Relaxed surfaces of VAl8 (I4/mmm)

Miller indices refer to the conventional cell with roughly a = 8.6 Å, c = 3.8 Å. A slab's termination, or an adsorbate's site, needn't be the most stable one. Unless it was free, the lattice is the bulk crystal's, which may come from another functional.

A (301) slab (32 Al and 4 V atoms), relaxed in RPBE:
36
Lattice="8.4411 0 0 -4.2205 7.3044 0 0 0 21.9987" pbc="T T F"
Al 1.397 0.566 7.248
Al 7.044 0.566 7.248
Al 4.221 0.459 7.497
Al 2.796 2.916 7.474
Al 5.645 2.916 7.474
Al -1.377 5.386 7.474
Al 1.377 5.386 7.474
V 0 2.986 7.573
Al 4.221 5.354 7.555
Al 0 1.229 9.708
Al 2.84 1.131 9.838
Al 5.601 1.131 9.838
Al -1.376 3.684 9.78
Al 1.376 3.684 9.78
Al 4.221 3.54 9.913
Al -2.786 6.053 9.879
V 0 6.085 9.879
Al 2.786 6.053 9.879
V 4.221 1.821 12.123
Al 1.435 1.853 12.124
Al 7.006 1.853 12.124
Al 0 4.365 12.088
Al 2.845 4.222 12.222
Al 5.596 4.222 12.222
Al -1.38 6.775 12.164
Al 1.38 6.775 12.164
Al 4.221 6.678 12.296
Al 0 2.551 14.448
V 4.221 4.919 14.428
Al 4.221 0.142 14.506
Al 2.843 2.519 14.528
Al 5.598 2.519 14.528
Al -1.424 4.989 14.527
Al 1.424 4.989 14.527
Al 1.397 0.034 14.758
Al 7.044 0.034 14.758

A (301) slab with H added as an adsorbate (32 Al, 1 H and 4 V atoms, net moment 0.2 μB), relaxed in RPBE with the first 18 atoms held:
37
Lattice="-4.2205 7.3044 0 -4.2205 -7.3044 0 0 0 21.9987" pbc="T T F"
Al -7.044 0.566 5.998
Al -1.397 0.566 5.998
Al -5.598 -1.918 6.224
Al -2.843 -1.918 6.224
Al -4.221 0.459 6.247
Al -5.645 2.916 6.224
Al -2.796 2.916 6.224
V -4.221 -4.318 6.323
Al -4.221 5.354 6.305
Al -4.221 -6.076 8.458
Al -5.596 -3.62 8.53
Al -2.845 -3.62 8.53
Al -7.006 -1.252 8.629
Al -1.435 -1.252 8.629
V -4.221 -1.219 8.629
Al -5.601 1.131 8.588
Al -2.84 1.131 8.588
Al -4.221 3.54 8.663
Al -4.22 -2.946 10.829
Al -7.029 1.812 10.844
Al -1.412 1.812 10.845
Al -5.609 -0.542 10.941
Al -2.832 -0.543 10.94
V -4.22 1.797 10.921
Al -5.596 4.166 10.979
Al -2.845 4.166 10.979
Al -4.22 6.611 11.177
Al -4.219 -4.946 13.197
Al -5.655 2.345 13.219
Al -2.784 2.344 13.219
V -4.221 4.669 13.238
Al -5.633 -2.456 13.255
Al -2.808 -2.455 13.254
Al -4.22 0.021 13.266
Al -7.064 -0.19 13.644
Al -1.376 -0.19 13.645
H -4.23 3.189 14.32

A (301) slab with Cl added as an adsorbate (32 Al, 1 Cl and 4 V atoms, net moment 0.9 μB), relaxed in RPBE with the first 18 atoms held:
37
Lattice="-4.2205 7.3044 0 -4.2205 -7.3044 0 0 0 21.9987" pbc="T T F"
Al -7.044 0.566 5.998
Al -1.397 0.566 5.998
Al -5.598 -1.918 6.224
Al -2.843 -1.918 6.224
Al -4.221 0.459 6.247
Al -5.645 2.916 6.224
Al -2.796 2.916 6.224
V -4.221 -4.318 6.323
Al -4.221 5.354 6.305
Al -4.221 -6.076 8.458
Al -5.596 -3.62 8.53
Al -2.845 -3.62 8.53
Al -7.006 -1.252 8.629
Al -1.435 -1.252 8.629
V -4.221 -1.219 8.629
Al -5.601 1.131 8.588
Al -2.84 1.131 8.588
Al -4.221 3.54 8.663
Al -4.217 -2.942 10.82
Al -5.582 -0.561 10.894
Al -2.835 -0.557 10.883
Al -7.002 1.829 10.897
V -4.196 1.804 10.898
Al -1.425 1.839 10.894
Al -5.574 4.192 11.003
Al -2.849 4.216 11.016
Al -4.257 6.653 11.181
Al -4.207 -4.815 13.219
Al -2.826 -2.356 13.187
Al -4.146 0.111 13.248
Al -5.613 -2.345 13.262
Al -5.556 2.502 13.326
Al -2.817 2.496 13.328
Al -6.912 0.061 13.366
V -4.221 4.873 13.359
Al -1.389 0.014 13.724
Cl -4.707 6.126 15.58

A (301) slab with Cl added as an adsorbate (32 Al, 1 Cl and 4 V atoms, net moment 0.9 μB), relaxed in RPBE with the first 18 atoms held:
37
Lattice="-4.2205 7.3044 0 -4.2205 -7.3044 0 0 0 21.9987" pbc="T T F"
Al -7.044 0.566 5.998
Al -1.397 0.566 5.998
Al -5.598 -1.918 6.224
Al -2.843 -1.918 6.224
Al -4.221 0.459 6.247
Al -5.645 2.916 6.224
Al -2.796 2.916 6.224
V -4.221 -4.318 6.323
Al -4.221 5.354 6.305
Al -4.221 -6.076 8.458
Al -5.596 -3.62 8.53
Al -2.845 -3.62 8.53
Al -7.006 -1.252 8.629
Al -1.435 -1.252 8.629
V -4.221 -1.219 8.629
Al -5.601 1.131 8.588
Al -2.84 1.131 8.588
Al -4.221 3.54 8.663
Al -4.22 -2.94 10.819
Al -5.598 -0.561 10.894
Al -2.842 -0.56 10.894
Al -7.009 1.829 10.882
V -4.22 1.794 10.908
Al -1.432 1.829 10.882
Al -5.582 4.197 11.002
Al -2.858 4.198 11.002
Al -4.221 6.658 11.207
Al -4.22 -4.836 13.191
Al -5.618 -2.376 13.229
Al -2.822 -2.376 13.227
Al -4.219 0.085 13.256
Al -5.593 2.475 13.323
Al -2.846 2.475 13.323
V -4.22 4.834 13.32
Al -6.978 0.005 13.552
Al -1.459 0.004 13.56
Cl -4.229 6.345 15.482

A (301) slab with Cl added as an adsorbate (32 Al, 1 Cl and 4 V atoms, net moment 0.3 μB), relaxed in RPBE with the first 18 atoms held:
37
Lattice="-4.2205 7.3044 0 -4.2205 -7.3044 0 0 0 21.9987" pbc="T T F"
Al -7.044 0.566 5.998
Al -1.397 0.566 5.998
Al -5.598 -1.918 6.224
Al -2.843 -1.918 6.224
Al -4.221 0.459 6.247
Al -5.645 2.916 6.224
Al -2.796 2.916 6.224
V -4.221 -4.318 6.323
Al -4.221 5.354 6.305
Al -4.221 -6.076 8.458
Al -5.596 -3.62 8.53
Al -2.845 -3.62 8.53
Al -7.006 -1.252 8.629
Al -1.435 -1.252 8.629
V -4.221 -1.219 8.629
Al -5.601 1.131 8.588
Al -2.84 1.131 8.588
Al -4.221 3.54 8.663
Al -4.221 -2.945 10.82
Al -7.028 1.818 10.828
Al -1.413 1.818 10.828
Al -5.611 -0.551 10.924
Al -2.83 -0.551 10.924
V -4.221 1.796 10.968
Al -5.587 4.171 10.989
Al -2.854 4.171 10.989
Al -4.221 6.623 11.173
Al -4.221 -4.899 13.191
Al -5.625 -2.428 13.234
Al -2.816 -2.428 13.234
Al -4.221 0.016 13.247
Al -5.701 2.325 13.22
Al -2.74 2.325 13.22
V -4.221 4.771 13.272
Al -7.058 -0.16 13.654
Al -1.383 -0.16 13.654
Cl -4.221 3.185 15.245
